Relaxed structures: Fm-3m AgBr(100) on Fm-3m CaSe(100)

1 cell of AgBr(100) on 1 of CaSe(100), with [01-1] along [011]; the film is strained by +3.1% and +3.1% in the plane and −2.6% along its normal. The learned potential PET-MAD placed the film on the substrate, for up to three pairs of terminations. DFT then relaxed up to 6 Å on each side of the interface, with the rest of the substrate held and the rest of the film rigid, and the same atoms of each slab alone.

The interface (8 Ag, 8 Br, 7 Ca and 7 Se atoms), relaxed in r2SCAN+rVV10:
30
Lattice="4.1864 0 0 0 4.1864 0 0 0 53.76" pbc="T T F"
Se 2.094 2.092 6.75
Ca 0.001 4.185 6.862
Ca 2.094 2.093 9.715
Se 4.185 4.186 9.757
Ca 0 0 12.694
Se 2.093 2.093 12.694
Se 0 0 15.654
Ca 2.093 2.093 15.654
Ca 0 0 18.615
Se 2.093 2.093 18.615
Ca 2.097 2.089 21.564
Se 0.001 4.181 21.568
Se 2.091 2.081 24.509
Ca 4.183 4.176 24.525
Ag 2.099 2.092 27.179
Br 0.003 4.163 27.431
Br 2.097 2.093 30.073
Ag 0.017 0.085 30.199
Ag 2.084 1.877 32.918
Br 4.178 3.971 32.918
Br 2.084 1.877 35.713
Ag 4.178 3.971 35.713
Ag 2.084 1.877 38.508
Br 4.178 3.971 38.508
Br 2.084 1.877 41.302
Ag 4.178 3.971 41.302
Br 4.184 3.982 44.045
Ag 2.099 1.891 44.207
Ag 4.183 3.982 46.778
Br 2.084 1.889 47.01

The strained slab of Fm-3m AgBr(100) alone (8 Ag and 8 Br atoms), relaxed in r2SCAN+rVV10:
16
Lattice="4.1864 0 0 0 4.1864 0 0 0 33.6" pbc="T T F"
Br 4.175 0.397 6.914
Ag 2.081 2.896 7.4
Ag 4.177 3.891 9.67
Br 2.085 1.797 9.874
Ag 2.084 1.877 12.605
Br 4.178 3.971 12.605
Br 2.084 1.877 15.399
Ag 4.178 3.971 15.399
Ag 2.084 1.877 18.194
Br 4.178 3.971 18.194
Br 2.084 1.877 20.989
Ag 4.178 3.971 20.989
Br 4.184 3.982 23.732
Ag 2.099 1.891 23.893
Ag 4.183 3.982 26.465
Br 2.084 1.889 26.697
